Relaxed surfaces of La3Al5O12 (Ia-3d)

Miller indices refer to the conventional cell with roughly a = 12.4 Å. A slab's termination, or an adsorbate's site, needn't be the most stable one. Unless it was free, the lattice is the bulk crystal's, which may come from another functional.

A (110) slab (40 Al, 24 La and 96 O atoms), relaxed in r2SCAN with the first 92 atoms held:
160
Lattice="10.7392 0 0 -3.5797 10.125 0 0 0 34.5625" pbc="T T F"
O 6.18 0.99 12.204
O 6.349 9.135 12.204
O 2.277 4.421 12.806
O -0.488 5.704 12.806
Al 1.79 2.531 12.897
Al 7.159 2.531 12.897
Al 0 7.594 12.897
Al 5.37 7.594 12.897
O 1.302 0.642 12.988
O 0.488 9.483 12.988
O 8.139 4.073 13.59
O 4.391 6.052 13.59
O 5.541 3.154 13.795
O 6.988 6.971 13.795
O 0.171 2.997 13.886
O 1.619 7.128 13.886
La 9.844 0.633 13.993
Al -0.895 4.43 13.993
Al 2.685 5.695 13.993
La 2.685 9.492 13.993
O 7.647 1.508 14.488
O 4.882 8.617 14.488
O 2.769 2.36 14.579
O -0.979 7.765 14.579
La 2.685 0 15.089
Al 4.475 2.531 15.089
La 6.265 5.063 15.089
Al -2.685 7.594 15.089
O 4.882 0.866 15.6
O -3.092 9.259 15.6
O -0.663 4.944 15.69
O 2.453 5.181 15.69
Al 8.054 1.898 16.185
La 0.895 3.164 16.185
La 0.895 6.961 16.185
Al 4.475 8.227 16.185
O 9.76 1.371 16.292
O 2.769 8.754 16.292
O 4.707 3.744 16.383
O 7.822 6.381 16.383
O 7.822 3.626 16.589
O 4.707 6.499 16.589
O 1.619 1.089 17.191
O 0.171 9.036 17.191
Al 0 0 17.281
Al 5.37 0 17.281
Al -1.79 5.063 17.281
Al 3.58 5.063 17.281
O 6.988 1.089 17.372
O 5.541 9.036 17.372
O 2.453 3.626 17.974
O -0.663 6.499 17.974
O -0.663 3.744 18.179
O 2.453 6.381 18.179
O 4.391 1.371 18.27
O -2.601 8.754 18.27
Al 2.685 1.898 18.377
La 6.265 3.164 18.377
La 6.265 6.961 18.377
Al -0.895 8.227 18.377
O 4.707 4.944 18.872
O 7.822 5.181 18.872
O 10.252 0.866 18.963
O 2.277 9.259 18.963
La 8.054 0 19.473
Al -0.895 2.531 19.473
La 0.895 5.063 19.473
Al 2.685 7.594 19.473
O 8.139 2.36 19.984
O 4.391 7.765 19.984
O 2.277 1.508 20.075
O -0.488 8.617 20.075
La 4.475 0.633 20.569
Al 4.475 4.43 20.569
Al 8.054 5.695 20.569
La -2.685 9.492 20.569
O 5.541 2.997 20.677
O 6.988 7.128 20.677
O 0.171 3.154 20.767
O 1.619 6.971 20.767
O 2.769 4.073 20.973
O -0.979 6.052 20.973
O 6.672 0.642 21.575
O 5.857 9.483 21.575
Al 1.79 2.531 21.666
Al 7.159 2.531 21.666
Al 0 7.594 21.666
Al 5.37 7.594 21.666
O 7.647 4.421 21.756
O 4.882 5.704 21.756
O 0.811 0.99 22.358
O 0.979 9.135 22.358
O 0.414 9.778 7.833
O 7.83 4.063 8.555
O 0.335 3.8 8.678
Al 5.212 0.252 8.915
Al -1.302 4.461 8.957
O 6.333 1.601 9.112
La 1.253 1.698 9.063
O 5.12 4.385 9.374
O -1.028 6.165 9.371
La -0.593 8.443 9.401
Al 6.574 3.313 9.467
O 2.714 9.009 9.485
O 9.779 1.443 9.671
Al 4.842 5.989 9.838
O 3.173 6.245 10.104
O -2.433 9.796 10.072
O 4.083 0.298 10.27
La 8.014 0.181 10.529
O -1.303 4.095 10.754
La 0.911 5.121 10.776
Al 2.632 7.813 10.767
Al -0.849 2.485 11.077
O 5.779 6.547 11.165
O 0.984 7.462 11.231
O 0.903 2.667 11.26
O 6.731 3.5 11.301
La 8.099 5.813 11.668
Al -2.653 9.431 11.795
Al 4.405 0.713 11.888
La 4.495 4.102 11.922
O -1.585 8.014 11.892
O 3.413 2.145 12.049
O 3.8 8.339 11.973
O 8.735 1.77 12.152
O 3.365 1.77 22.411
O 8.782 2.145 22.514
La -0.874 4.102 22.641
O -1.569 8.339 22.589
Al 9.775 0.713 22.675
O 3.785 8.014 22.67
Al 2.716 9.431 22.767
La 2.729 5.813 22.894
O 6.272 2.667 23.303
O 1.362 3.5 23.261
O 6.354 7.462 23.332
O 0.41 6.547 23.397
Al 4.52 2.485 23.485
O 4.066 4.095 23.809
La 6.28 5.121 23.786
Al -2.738 7.813 23.796
La 2.644 0.181 24.033
O 9.453 0.298 24.292
O -2.197 6.245 24.458
O 2.936 9.796 24.49
Al -0.528 5.989 24.725
O 4.41 1.443 24.892
Al 1.205 3.313 25.096
O -2.655 9.009 25.077
O -0.249 4.385 25.188
O 4.341 6.165 25.191
La 4.777 8.443 25.161
O 0.963 1.601 25.45
La 6.622 1.698 25.5
Al 10.582 0.252 25.647
Al 4.067 4.461 25.605
O 5.705 3.8 25.884
O 2.46 4.063 26.008
O 5.784 9.778 26.73
